Relaxed structures from a DFT study of Ge on In's site at the coherent twin boundary on (111) in InAs (F-43m)

They can include metastable forms and reference structures, such as a clean host or a free molecule. Learned potentials proposed many of the starting structures, and made any amorphous part.

A guest at one site (As120GeIn119, charge +1), relaxed in r2SCAN:
240
Lattice="12.9594 -7.4821 0 0 14.9643 0 0 0 35.287" pbc="T T T"
In 10.815 -3.749 0.01
In 6.466 3.733 0.01
In 2.161 11.24 0.01
As 6.491 -3.748 2.636
As 4.332 -0.007 2.628
As 8.652 -0.005 2.636
As 10.79 3.734 2.636
As 2.16 3.755 2.628
As 0 7.495 2.636
As 4.321 7.495 2.636
As 8.629 7.477 2.636
As 12.948 7.475 2.628
As 10.826 -3.756 2.673
As 6.455 3.727 2.673
As 2.161 11.253 2.673
In 6.495 -1.255 3.502
In 2.161 -1.2 3.518
In 10.812 -1.25 3.52
In 0.041 2.471 3.518
In 4.281 2.471 3.518
In 8.632 2.486 3.521
In 12.957 2.506 3.52
In 6.469 6.233 3.521
In 10.786 6.227 3.503
In 2.161 6.252 3.502
In 4.324 9.988 3.521
In 8.649 9.968 3.52
As 6.501 -1.259 6.148
As 10.779 6.223 6.148
As 2.16 6.259 6.148
As 8.675 -5.002 6.167
As 10.83 -1.269 6.167
As 2.161 -1.103 6.212
As 0.125 2.423 6.212
As 4.196 2.423 6.212
As 8.605 2.48 6.167
As 6.45 6.213 6.167
As 0.005 10.014 6.167
As 4.316 10.014 6.167
Ge 2.161 1.248 7.043
In 4.34 -2.452 7.072
In 8.66 -2.505 7.058
In 6.454 1.21 7.072
In 10.801 1.248 7.05
In 0.046 4.985 7.072
In 4.275 4.985 7.072
In 8.621 4.977 7.058
In 12.941 5.03 7.072
In 6.481 8.73 7.05
In 10.827 8.692 7.072
In 2.161 8.752 7.057
As 2.16 1.247 9.546
As 4.332 -2.498 9.712
As 8.641 -2.494 9.706
As 6.489 1.239 9.712
As 10.8 1.247 9.7
As 0.003 5.001 9.712
As 4.317 5.001 9.712
As 8.639 4.988 9.706
As 12.948 4.985 9.712
As 2.16 8.73 9.706
As 6.48 8.729 9.7
As 10.79 8.721 9.712
In 12.951 -4.983 10.541
In 4.328 2.499 10.541
In 2.16 13.707 10.541
In 8.631 -4.985 10.594
In 6.487 -1.251 10.606
In 10.792 -1.241 10.593
In 8.648 2.498 10.594
In 12.958 2.485 10.594
In 2.16 6.243 10.606
In 6.487 6.241 10.594
In 10.792 6.231 10.606
In 4.321 9.967 10.593
As 2.16 -1.224 13.187
As 6.484 -1.249 13.239
As 10.805 -1.247 13.23
As 0.02 2.483 13.187
As 4.301 2.483 13.187
As 8.638 2.49 13.23
As 12.957 2.499 13.23
As 2.16 6.24 13.239
As 6.475 6.235 13.23
As 10.796 6.233 13.239
As 4.323 9.981 13.23
As 8.642 9.972 13.23
In 6.484 -3.744 14.119
In 10.814 -3.749 14.09
In 0 0 14.104
In 4.32 0 14.104
In 8.645 -0.002 14.119
In 2.16 3.741 14.104
In 6.466 3.733 14.09
In 10.795 3.738 14.119
In 0 7.488 14.119
In 4.32 7.488 14.119
In 8.635 7.48 14.119
In 2.16 11.24 14.09
As 10.808 -3.746 16.736
As 0.002 0.001 16.745
As 4.318 0.001 16.745
As 2.16 3.738 16.745
As 6.471 3.736 16.736
As 2.16 11.233 16.736
As 6.482 -3.742 16.758
As 8.641 -0.001 16.758
As 10.798 3.74 16.758
As 0 7.484 16.758
As 4.32 7.484 16.758
As 8.638 7.481 16.758
In 10.801 -6.236 17.633
In 4.319 -2.492 17.633
In 8.648 -2.499 17.63
In 2.16 1.247 17.635
In 6.478 1.246 17.633
In 10.799 1.247 17.642
In 0.001 4.987 17.633
In 4.318 4.987 17.633
In 8.631 4.983 17.63
In 2.16 8.739 17.63
In 6.479 8.729 17.642
In 0 12.472 17.633
As 10.801 -6.235 20.276
As 4.319 -2.493 20.276
As 8.643 -2.497 20.274
As 2.16 1.247 20.277
As 6.478 1.247 20.276
As 10.799 1.247 20.284
As 0 4.987 20.276
As 4.319 4.987 20.276
As 8.635 4.985 20.275
As 2.16 8.733 20.274
As 6.479 8.729 20.284
As 0 12.471 20.276
In 8.641 -4.989 21.161
In 2.159 -1.247 21.161
In 6.481 -1.249 21.155
In 10.8 -1.249 21.161
In 0 2.493 21.161
In 4.319 2.493 21.161
In 8.637 2.493 21.161
In 2.159 6.237 21.155
In 6.478 6.233 21.161
In 10.797 6.233 21.155
In 0 9.977 21.161
In 4.319 9.977 21.161
As 8.64 -4.989 23.805
As 2.159 -1.247 23.805
As 6.48 -1.248 23.8
As 10.8 -1.248 23.804
As 0 2.493 23.805
As 4.319 2.493 23.805
As 8.639 2.493 23.805
As 2.159 6.235 23.8
As 6.479 6.234 23.805
As 10.798 6.234 23.8
As -0.001 9.976 23.804
As 4.319 9.976 23.805
In 6.479 -3.741 24.689
In 10.799 -3.742 24.689
In 4.32 -0.002 24.69
In 8.638 -0.002 24.689
In 2.159 3.742 24.69
In 6.478 3.74 24.689
In 10.798 3.741 24.689
In 0 7.481 24.689
In 4.318 7.481 24.689
In 8.639 7.48 24.689
In 12.957 7.48 24.69
In 2.159 11.223 24.689
As 6.48 -3.741 27.345
As 10.8 -3.742 27.345
As 4.322 -0.001 27.347
As 8.639 -0.001 27.345
As 2.16 3.743 27.347
As 6.479 3.741 27.345
As 10.8 3.741 27.345
As 0.001 7.482 27.345
As 4.319 7.481 27.345
As 8.64 7.481 27.345
As 12.958 7.481 27.347
As 2.16 11.223 27.345
In 8.64 -4.988 28.222
In 2.16 -1.247 28.222
In 6.482 -1.248 28.228
In 10.8 -1.247 28.222
In 0 2.494 28.222
In 4.32 2.494 28.222
In 8.64 2.494 28.222
In 2.16 6.237 28.228
In 6.48 6.235 28.222
In 10.798 6.234 28.228
In 0.001 9.976 28.222
In 4.32 9.976 28.222
As 8.64 -4.988 30.87
As 2.16 -1.248 30.871
As 6.484 -1.25 30.879
As 10.8 -1.248 30.87
As -0.001 2.494 30.871
As 4.321 2.494 30.871
As 8.639 2.494 30.87
As 2.16 6.239 30.878
As 6.48 6.234 30.87
As 10.796 6.233 30.879
As 0 9.976 30.87
As 4.32 9.976 30.87
In 10.799 -6.235 31.748
In 4.32 -2.495 31.748
In 2.16 1.247 31.742
In 6.481 1.248 31.748
In 10.8 1.247 31.744
In -0.001 4.989 31.748
In 4.321 4.989 31.748
In 6.48 8.729 31.744
In 0.001 12.469 31.748
In 8.646 -2.498 31.755
In 8.634 4.985 31.755
In 2.16 8.736 31.755
As 4.323 -2.497 34.4
As 8.654 -2.502 34.409
As 2.16 1.247 34.394
As 6.484 1.246 34.4
As 10.8 1.247 34.393
As -0.001 4.992 34.4
As 4.322 4.992 34.4
As 8.626 4.98 34.409
As 12.957 4.985 34.4
As 2.16 8.745 34.409
As 6.48 8.729 34.393
As 10.796 8.728 34.4
In 6.487 -3.743 35.272
In -0.001 -0.001 35.26
In 4.322 -0.001 35.26
In 8.646 -0.004 35.272
In 2.161 3.743 35.26
In 10.794 3.739 35.272
In 0.002 7.489 35.272
In 4.319 7.489 35.272
In 8.635 7.478 35.273

A guest at one site (As120GeIn119, charge +1), relaxed in r2SCAN:
240
Lattice="12.9594 -7.4821 0 0 14.9643 0 0 0 35.287" pbc="T T T"
As 12.958 -7.482 2.64
As 6.481 -3.733 2.648
As 10.804 -3.744 2.648
As 4.32 -0.007 2.63
As 8.641 0.001 2.639
As 2.153 3.747 2.63
As 6.487 3.747 2.63
As 10.794 3.738 2.648
As 0.006 7.482 2.647
As 4.32 7.486 2.639
As 8.633 7.482 2.648
As 2.158 11.231 2.648
In 8.64 -4.986 3.52
In 2.158 -1.237 3.525
In 6.482 -1.237 3.525
In 10.802 -1.246 3.514
In 0.007 2.49 3.524
In 4.32 2.496 3.46
In 8.633 2.49 3.525
In 2.169 6.235 3.524
In 6.472 6.235 3.524
In 10.798 6.236 3.514
In 0 9.978 3.52
In 4.32 9.98 3.514
As 4.319 2.496 6.111
As 8.64 -4.986 6.172
As 2.16 -1.231 6.182
As 6.479 -1.231 6.182
As 10.799 -1.244 6.163
As 0.012 2.49 6.182
As 8.627 2.49 6.182
As 2.171 6.23 6.182
As 6.468 6.23 6.182
As 10.8 6.238 6.163
As 0 9.978 6.172
As 4.32 9.977 6.163
In 10.802 -6.234 7.05
In 4.32 -2.493 7.039
In 8.64 -2.488 7.049
In 10.797 1.248 7.05
In -0.001 4.991 7.039
In 4.32 4.95 7.049
In 8.641 4.991 7.039
In 2.163 8.73 7.049
In 6.477 8.73 7.049
In 0 12.475 7.049
In 2.195 1.27 7.05
In 6.444 1.27 7.05
As 10.834 -6.222 9.706
As 8.612 -2.469 9.706
As 12.94 -2.481 9.696
As 10.764 1.26 9.706
As 8.659 5.001 9.696
As 2.166 8.695 9.706
As 6.472 8.695 9.706
As 4.319 12.449 9.696
As 0.027 12.495 9.706
As 2.287 1.322 9.754
As 6.351 1.322 9.754
As 4.32 4.843 9.754
In 8.639 -4.987 10.581
In 2.2 -1.24 10.605
In 6.438 -1.24 10.605
In 10.78 -1.235 10.595
In 0.025 2.529 10.605
Ge 4.319 2.496 10.588
In 8.613 2.528 10.604
In 2.144 6.198 10.604
In 6.495 6.198 10.605
In 10.818 6.247 10.595
In -0.001 9.977 10.581
In 4.319 9.956 10.595
As 4.32 2.495 13.074
As 8.64 -4.987 13.222
As 12.95 -4.994 13.235
As 6.49 -1.251 13.235
As 10.801 -1.247 13.232
As 8.649 2.488 13.235
As 2.161 6.247 13.235
As 6.479 6.247 13.235
As 10.798 6.235 13.233
As 0 9.977 13.222
As 4.32 9.978 13.233
As 2.149 13.713 13.236
In 10.79 -3.738 14.119
In 4.32 -0.012 14.068
In 8.647 -0.004 14.126
In 12.953 0.007 14.119
In 2.149 3.747 14.067
In 6.491 3.748 14.068
In 10.808 3.744 14.119
In 4.319 7.491 14.125
In 8.646 7.489 14.119
In 12.952 7.478 14.126
In 2.157 11.214 14.119
In 6.482 11.214 14.119
As 4.32 0.023 16.714
As 2.181 3.728 16.713
As 6.46 3.728 16.714
As 6.482 -3.738 16.756
As 10.802 -3.746 16.756
As 8.643 -0.003 16.761
As 10.798 3.736 16.756
As 0.005 7.481 16.756
As 4.32 7.485 16.761
As 8.635 7.481 16.756
As 12.957 7.479 16.761
As 2.158 11.226 16.756
In 4.32 -2.478 17.616
In 8.644 -2.497 17.644
In 2.159 1.246 17.631
In 6.48 1.245 17.631
In 10.803 1.243 17.644
In 0.015 4.978 17.616
In 4.32 4.987 17.631
In 8.625 4.978 17.616
In 12.955 4.985 17.644
In 2.16 8.733 17.644
In 6.479 8.732 17.644
In 10.796 8.725 17.644
As 4.32 -2.486 20.262
As 8.642 -2.497 20.283
As 2.162 1.246 20.272
As 6.478 1.246 20.272
As 10.801 1.244 20.283
As 0.009 4.981 20.261
As 4.32 4.984 20.271
As 8.631 4.981 20.262
As 12.957 4.986 20.283
As 2.16 8.729 20.283
As 6.479 8.729 20.283
As 10.798 8.726 20.283
In 10.808 -1.254 21.156
In 2.16 -1.248 21.159
In 6.479 -1.248 21.159
In 0.001 2.491 21.159
In 4.32 2.492 21.161
In 8.638 2.491 21.159
In 2.161 6.232 21.158
In 6.478 6.232 21.159
In 10.791 6.228 21.156
In 0 9.974 21.167
In 4.319 9.984 21.156
In 8.639 9.974 21.167
As 10.804 -1.252 23.799
As 2.16 -1.248 23.801
As 6.479 -1.248 23.801
As 0.001 2.492 23.8
As 4.32 2.492 23.802
As 8.639 2.492 23.801
As 2.16 6.232 23.8
As 6.479 6.232 23.801
As 10.795 6.231 23.799
As 0 9.974 23.807
As 4.32 9.979 23.799
As 8.639 9.974 23.807
In 6.479 -3.742 24.691
In 10.801 -3.744 24.691
In 4.319 -0.002 24.691
In 8.642 -0.004 24.685
In 2.16 3.738 24.691
In 6.479 3.738 24.691
In 10.798 3.738 24.691
In 0.001 7.479 24.691
In 4.319 7.482 24.685
In 8.638 7.479 24.691
In 12.957 7.478 24.686
In 2.159 11.222 24.691
As 6.48 -3.742 27.345
As 10.8 -3.742 27.345
As 4.32 -0.002 27.344
As 8.64 -0.002 27.34
As 2.16 3.74 27.344
As 6.48 3.74 27.344
As 10.8 3.74 27.345
As 0 7.481 27.345
As 4.32 7.481 27.34
As 8.64 7.481 27.345
As 2.16 11.222 27.345
As 0 14.963 27.34
In 8.64 -4.989 28.224
In 2.16 -1.248 28.224
In 6.482 -1.248 28.224
In 10.799 -1.248 28.224
In 0 2.492 28.224
In 4.321 2.493 28.223
In 8.641 2.492 28.224
In 2.161 6.235 28.224
In 6.48 6.235 28.224
In 10.801 6.234 28.224
In 0.001 9.975 28.225
In 4.321 9.974 28.224
As 8.64 -4.989 30.871
As 6.481 -1.249 30.871
As 10.798 -1.246 30.87
As -0.001 2.493 30.87
As 4.32 2.493 30.869
As 8.641 2.493 30.871
As 2.16 6.236 30.87
As 6.48 6.236 30.871
As 10.802 6.236 30.87
As 0 9.975 30.871
As 4.32 9.973 30.87
As 2.159 13.716 30.871
In 12.958 -2.493 31.746
In 2.16 1.246 31.747
In 6.48 1.246 31.747
In 4.32 4.988 31.747
In 8.642 4.989 31.746
In 4.32 12.468 31.746
In 10.799 -6.235 31.752
In 8.64 -2.495 31.752
In 10.801 1.247 31.752
In 2.16 8.729 31.752
In 6.481 8.729 31.752
In 0 12.469 31.752
As 8.642 -2.495 34.402
As 12.956 -2.491 34.395
As 2.16 1.247 34.396
As 6.48 1.247 34.396
As 10.802 1.246 34.402
As 4.32 4.989 34.396
As 8.644 4.991 34.396
As 12.957 4.987 34.402
As 2.16 8.732 34.402
As 6.48 8.732 34.402
As 10.798 8.728 34.402
As 4.32 12.466 34.396
In 6.481 -3.737 35.282
In 10.802 -3.743 35.282
In 0.001 0.001 35.275
In 4.32 -0.004 35.266
In 8.64 0.001 35.275
In 2.156 3.744 35.266
In 6.484 3.744 35.266
In 10.798 3.739 35.282
In 0.003 7.482 35.281
In 4.32 7.483 35.274
In 8.637 7.482 35.282
In 2.159 11.227 35.282

A guest at one site (As120GeIn119, charge +1), relaxed in r2SCAN:
240
Lattice="12.9594 -7.4821 0 0 14.9643 0 0 0 35.287" pbc="T T T"
As 10.832 -3.755 2.64
As 6.477 -3.706 2.64
As 8.658 -0.01 2.626
As 10.768 3.727 2.64
As 0.029 7.462 2.64
As 4.32 7.504 2.626
As 8.611 7.462 2.64
As 12.942 7.472 2.626
As 2.164 11.259 2.64
As 4.32 0.144 2.691
As 2.285 3.67 2.691
As 6.356 3.67 2.691
In 8.641 -4.988 3.521
In 10.82 -1.258 3.523
In 2.144 -1.208 3.54
In 6.497 -1.209 3.539
In 0.026 2.462 3.54
Ge 4.321 2.495 3.525
In 8.615 2.462 3.539
In 2.201 6.231 3.539
In 6.439 6.231 3.54
In 10.781 6.225 3.523
In 0.001 9.977 3.521
In 4.321 9.999 3.523
As 4.321 2.494 6.013
As 8.64 -4.988 6.162
As 12.95 -4.983 6.169
As 6.481 -1.258 6.169
As 10.8 -1.247 6.161
As 8.651 2.499 6.169
As 2.151 6.242 6.169
As 6.49 6.242 6.169
As 10.8 6.236 6.161
As 0.001 9.977 6.162
As 4.321 9.976 6.161
As 2.16 13.706 6.169
In 2.15 1.241 7.009
In 6.492 1.241 7.009
In 4.321 5.002 7.009
In 8.65 -2.498 7.06
In 12.953 -2.49 7.062
In 10.809 1.242 7.06
In 8.648 4.993 7.062
In 12.951 4.984 7.06
In 2.162 8.741 7.06
In 6.48 8.74 7.06
In 10.792 8.724 7.06
In 4.321 12.462 7.062
As 10.801 -6.235 9.706
As 8.64 -2.493 9.705
As 12.958 -2.493 9.705
As 10.799 1.247 9.705
As 2.177 1.257 9.664
As 6.464 1.257 9.664
As 4.321 4.969 9.664
As 8.642 4.989 9.705
As 2.161 8.728 9.706
As 6.48 8.728 9.705
As 0.001 12.471 9.705
As 4.321 12.468 9.705
In 8.64 -4.988 10.591
In 2.162 -1.238 10.572
In 6.478 -1.238 10.572
In 10.798 -1.246 10.592
In 0.01 2.491 10.572
In 4.32 2.494 10.593
In 8.631 2.491 10.572
In 2.168 6.228 10.572
In 6.473 6.228 10.572
In 10.801 6.236 10.592
In 0 9.976 10.591
In 4.32 9.974 10.592
As 8.64 -4.988 13.229
As 2.16 -1.241 13.215
As 6.481 -1.241 13.215
As 10.802 -1.248 13.229
As 0.006 2.49 13.215
As 4.321 2.494 13.228
As 8.636 2.49 13.215
As 2.166 6.233 13.215
As 6.475 6.233 13.215
As 10.799 6.234 13.229
As 0.001 9.976 13.229
As 4.321 9.978 13.229
In 6.481 -3.735 14.105
In 10.805 -3.745 14.105
In 0.001 0 14.109
In 4.32 -0.002 14.107
In 8.64 0 14.109
In 2.158 3.742 14.107
In 6.482 3.742 14.107
In 10.795 3.738 14.105
In 0.006 7.479 14.105
In 4.32 7.482 14.109
In 8.635 7.479 14.105
In 2.16 11.229 14.105
As 6.48 -3.739 16.749
As 10.802 -3.743 16.749
As 4.32 0 16.75
As 2.16 3.741 16.75
As 6.48 3.741 16.75
As 10.797 3.74 16.749
As 0.003 7.48 16.749
As 8.638 7.48 16.749
As 2.161 11.226 16.749
As 0 0 16.751
As 8.64 0 16.751
As 4.32 7.482 16.751
In 4.32 -2.494 17.635
In 8.641 -2.495 17.631
In 2.16 1.247 17.633
In 6.48 1.247 17.633
In 10.801 1.246 17.631
In 0.001 4.987 17.635
In 4.32 4.988 17.633
In 8.639 4.987 17.635
In 12.958 4.987 17.631
In 2.16 8.731 17.631
In 6.48 8.73 17.631
In 10.798 8.728 17.631
As 10.799 -6.236 20.277
As 4.32 -2.494 20.28
As 8.64 -2.495 20.277
As 2.16 1.247 20.278
As 6.479 1.247 20.278
As 10.8 1.246 20.277
As 0.001 4.987 20.28
As 4.32 4.987 20.278
As 8.639 4.987 20.28
As 2.16 8.729 20.277
As 6.48 8.73 20.277
As -0.001 12.469 20.277
In 8.639 -4.989 21.159
In 2.158 -1.247 21.159
In 6.481 -1.247 21.159
In 10.799 -1.248 21.158
In -0.001 2.492 21.159
In 4.319 2.493 21.16
In 8.64 2.492 21.159
In 2.16 6.235 21.159
In 6.478 6.236 21.159
In 10.799 6.235 21.158
In 0 9.976 21.159
In 4.319 9.975 21.158
As 8.639 -4.989 23.805
As 2.158 -1.247 23.805
As 6.481 -1.247 23.805
As 10.799 -1.247 23.804
As -0.001 2.492 23.805
As 4.319 2.494 23.806
As 8.639 2.492 23.805
As 2.161 6.236 23.805
As 6.478 6.236 23.805
As 10.799 6.235 23.804
As -0.001 9.976 23.805
As 4.319 9.976 23.804
In 6.478 -3.741 24.687
In 10.799 -3.741 24.687
In 4.319 -0.001 24.688
In 8.64 -0.002 24.694
In 2.158 3.741 24.687
In 6.48 3.741 24.688
In 10.798 3.741 24.687
In -0.001 7.481 24.687
In 4.319 7.483 24.694
In 8.639 7.481 24.687
In 12.957 7.481 24.694
In 2.159 11.223 24.687
As 6.479 -3.741 27.345
As 10.8 -3.741 27.345
As 4.319 -0.001 27.346
As 2.159 3.742 27.346
As 6.48 3.742 27.346
As 10.799 3.741 27.345
As 0 7.482 27.345
As 8.639 7.482 27.345
As 2.16 11.223 27.345
As 8.643 -0.002 27.354
As 4.319 7.487 27.354
As 12.955 7.48 27.354
In 8.64 -4.988 28.219
In 10.806 -1.25 28.23
In 2.16 -1.248 28.223
In 6.48 -1.248 28.223
In -0.001 2.495 28.223
In 4.32 2.494 28.217
In 8.641 2.495 28.223
In 2.159 6.236 28.223
In 6.481 6.236 28.223
In 10.793 6.232 28.23
In 0 9.977 28.219
In 4.32 9.983 28.23
As 8.639 -4.988 30.868
As 12.955 -4.989 30.874
As 10.813 -1.255 30.883
As 6.482 -1.25 30.874
As 4.319 2.494 30.867
As 8.643 2.493 30.874
As 2.158 6.239 30.874
As 6.481 6.239 30.874
As 10.785 6.227 30.883
As 0 9.976 30.868
As 4.319 9.993 30.883
As 2.157 13.714 30.874
In 8.646 -2.496 31.746
In 2.158 1.246 31.734
In 6.481 1.246 31.734
In 10.804 1.243 31.746
In 4.32 4.99 31.734
In 12.953 4.986 31.746
In 2.161 8.736 31.746
In 6.478 8.736 31.746
In 10.795 8.725 31.746
In 4.32 -2.476 31.771
In 0.015 4.98 31.771
In 8.625 4.98 31.771
As 4.32 -2.463 34.434
As 8.65 -2.5 34.396
As 2.148 1.241 34.389
As 6.491 1.241 34.389
As 10.81 1.241 34.396
As 0.026 4.973 34.434
As 4.32 5.002 34.389
As 8.613 4.973 34.434
As 12.949 4.982 34.397
As 2.16 8.742 34.397
As 6.48 8.741 34.396
As 10.789 8.724 34.397
In 6.484 -3.73 35.28
In 10.808 -3.749 35.28
In 4.32 0.048 35.282
In 8.654 -0.007 35.266
In 2.202 3.718 35.282
In 6.439 3.718 35.282
In 10.792 3.733 35.28
In 0.012 7.48 35.279
In 4.32 7.498 35.266
In 8.629 7.48 35.279
In 12.946 7.475 35.266
In 2.157 11.235 35.279

A guest at one site (As120GeIn119, charge +1), relaxed in r2SCAN:
240
Lattice="12.9594 -7.4821 0 0 14.9643 0 0 0 35.287" pbc="T T T"
In 8.639 0 -0.003
In 4.32 7.482 -0.003
As 6.479 -3.74 2.639
As 10.799 -3.74 2.636
As 0 0 2.636
As 4.322 0.001 2.636
As 8.64 0 2.649
As 2.162 3.742 2.636
As 6.481 3.742 2.639
As 10.8 3.739 2.636
As 0 7.481 2.639
As 4.32 7.482 2.649
As 8.639 7.483 2.636
As 2.16 11.222 2.636
In 8.64 -4.987 3.513
In 2.162 -1.248 3.507
In 6.477 -1.248 3.521
In 10.803 -1.249 3.521
In 0.001 2.496 3.507
In 4.322 2.495 3.513
In 8.641 2.498 3.521
In 2.158 6.233 3.521
In 6.484 6.234 3.521
In 10.799 6.234 3.507
In 0.001 9.975 3.513
In 4.32 9.98 3.521
As 8.638 -4.986 6.163
As 10.807 -1.254 6.173
As 2.16 -1.246 6.158
As 6.473 -1.248 6.173
As 0.001 2.493 6.158
As 4.324 2.496 6.163
As 8.644 2.502 6.173
As 2.156 6.228 6.173
As 6.49 6.234 6.173
As 10.802 6.236 6.158
As 0.001 9.973 6.163
As 4.318 9.985 6.173
In 10.801 -6.235 7.031
In 8.638 -2.491 7.044
In 2.162 1.247 7.031
In 6.485 1.249 7.044
In 10.801 1.243 7.044
In 4.325 4.991 7.044
In 2.162 8.725 7.044
In 6.478 8.731 7.044
In 0.002 12.47 7.031
In 4.309 -2.487 7.068
In 0.002 4.974 7.068
In 8.654 4.996 7.068
As 10.789 -6.228 9.695
As 4.295 -2.478 9.74
As 8.63 -2.489 9.704
As 10.802 1.235 9.704
As 2.174 1.254 9.695
As 6.492 1.254 9.704
As 0.002 4.957 9.74
As 4.332 4.994 9.704
As 8.668 5.004 9.74
As 2.161 8.717 9.704
As 6.471 8.736 9.704
As 0.002 12.456 9.695
In 8.627 -4.98 10.573
In 10.797 -1.259 10.585
In 2.12 -1.223 10.586
In 6.473 -1.238 10.585
In 0.001 2.446 10.585
In 4.335 2.502 10.573
In 8.653 2.497 10.585
In 2.165 6.223 10.585
In 6.489 6.244 10.585
In 10.842 6.259 10.585
In 0.001 9.96 10.573
In 4.309 9.979 10.585
As 8.623 -4.977 13.22
As 10.805 -1.282 13.231
As 6.448 -1.233 13.231
As 4.339 2.505 13.22
As 8.67 2.516 13.231
As 2.157 6.2 13.231
As 6.514 6.249 13.231
As 0.002 9.956 13.22
As 4.293 9.997 13.231
As 2.037 -1.175 13.28
As 0.001 2.351 13.279
As 10.925 6.307 13.279
In 10.785 -3.779 14.131
In 6.461 -3.73 14.116
Ge 0.001 0 14.111
In 4.296 0.032 14.131
In 8.64 0 14.111
In 2.176 3.703 14.131
In 10.841 3.747 14.131
In 6.5 3.752 14.116
In 0.001 7.46 14.116
In 4.321 7.482 14.111
In 8.666 7.515 14.132
In 2.121 11.229 14.131
As 0.001 0 16.6
As 6.481 -3.741 16.756
As 10.801 -3.73 16.762
As 4.33 -0.006 16.762
As 8.64 0 16.752
As 6.479 3.741 16.756
As 10.79 3.736 16.762
As 2.16 3.752 16.762
As 0.001 7.483 16.756
As 4.32 7.482 16.752
As 8.631 7.476 16.763
As 2.17 11.218 16.762
In 10.79 -6.229 17.595
In 8.632 -2.489 17.646
In 10.799 1.238 17.646
In 2.171 1.253 17.596
In 6.488 1.251 17.646
In 4.327 4.994 17.646
In 2.161 8.72 17.646
In 6.471 8.733 17.646
In 0 12.458 17.595
In 4.327 -2.499 17.652
In 0 4.997 17.652
In 8.632 4.983 17.652
As 10.818 -6.247 20.242
As 2.139 1.235 20.242
As -0.001 12.493 20.242
As 4.322 -2.496 20.287
As 8.643 -2.494 20.283
As 6.477 1.243 20.283
As 10.797 1.25 20.283
As -0.001 4.991 20.287
As 4.315 4.988 20.283
As 8.636 4.986 20.287
As 2.161 8.732 20.283
As 6.481 8.726 20.283
In 8.653 -4.997 21.144
In 4.304 2.486 21.144
In -0.001 9.992 21.144
In 12.958 -4.988 21.158
In 2.159 -1.248 21.158
In 6.482 -1.25 21.17
In 10.799 -1.243 21.17
In 8.635 2.492 21.17
In 2.158 6.239 21.17
In 6.475 6.232 21.17
In 10.798 6.235 21.158
In 4.322 9.974 21.17
As 12.958 -4.991 23.798
As 6.479 -1.249 23.808
As 10.798 -1.246 23.808
As 4.31 2.489 23.788
As 8.636 2.493 23.808
As 12.958 2.503 23.788
As 2.158 6.236 23.808
As 6.477 6.234 23.808
As 10.8 6.236 23.797
As 4.319 9.975 23.808
As 8.646 9.971 23.788
As 2.156 13.718 23.797
In 10.799 -3.743 24.69
In 4.316 -0.001 24.69
In 8.637 -0.001 24.696
In 12.957 0.008 24.687
In 2.156 3.739 24.69
In 6.47 3.736 24.687
In 10.798 3.742 24.69
In 4.318 7.481 24.696
In 8.639 7.481 24.69
In 12.957 7.481 24.692
In 2.157 11.224 24.69
In 6.485 11.218 24.687
As 10.798 -3.742 27.342
As 4.317 0 27.342
As 8.638 0 27.346
As 12.958 0.003 27.34
As 2.158 3.74 27.342
As 6.475 3.739 27.34
As 10.798 3.741 27.342
As 4.318 7.482 27.346
As 8.638 7.482 27.342
As 12.958 7.482 27.343
As 2.158 11.223 27.342
As 6.481 11.221 27.34
In 8.639 -4.989 28.227
In 12.958 -4.988 28.225
In 2.158 -1.247 28.225
In 6.478 -1.249 28.224
In 10.8 -1.247 28.224
In 4.317 2.493 28.227
In 8.637 2.495 28.224
In 12.958 2.495 28.227
In 2.157 6.235 28.224
In 6.479 6.233 28.224
In 10.798 6.235 28.225
In 4.32 9.977 28.224
As 12.958 -4.989 30.869
As 6.477 -1.248 30.868
As 10.798 -1.248 30.868
As 4.319 2.494 30.871
As 8.638 2.494 30.868
As 12.958 2.493 30.871
As 2.158 6.234 30.868
As 6.479 6.234 30.868
As 10.798 6.235 30.869
As 4.318 9.976 30.868
As 8.637 9.976 30.871
As 2.158 13.717 30.869
In 10.798 -6.235 31.749
In 4.318 -2.494 31.75
In 2.159 1.247 31.749
In -0.001 4.988 31.75
In 8.638 4.988 31.75
In -0.001 12.47 31.749
In 8.638 -2.493 31.75
In 6.48 1.246 31.75
In 10.797 1.246 31.75
In 4.319 4.989 31.75
In 2.16 8.728 31.75
In 6.477 8.728 31.75
As 10.798 -6.235 34.396
As 4.319 -2.494 34.396
As 8.638 -2.493 34.398
As 2.16 1.247 34.396
As 6.481 1.247 34.398
As 10.798 1.245 34.398
As -0.001 4.988 34.396
As 4.32 4.99 34.398
As 8.639 4.988 34.396
As 2.16 8.727 34.398
As 6.477 8.729 34.398
As -0.001 12.469 34.396
In 6.479 -3.741 35.276
In 10.798 -3.741 35.274
In 0 0 35.274
In 4.32 0 35.274
In 2.16 3.742 35.274
In 6.48 3.741 35.276
In 10.799 3.74 35.274
In 0 7.481 35.276
In 8.638 7.482 35.274
In 2.16 11.222 35.274
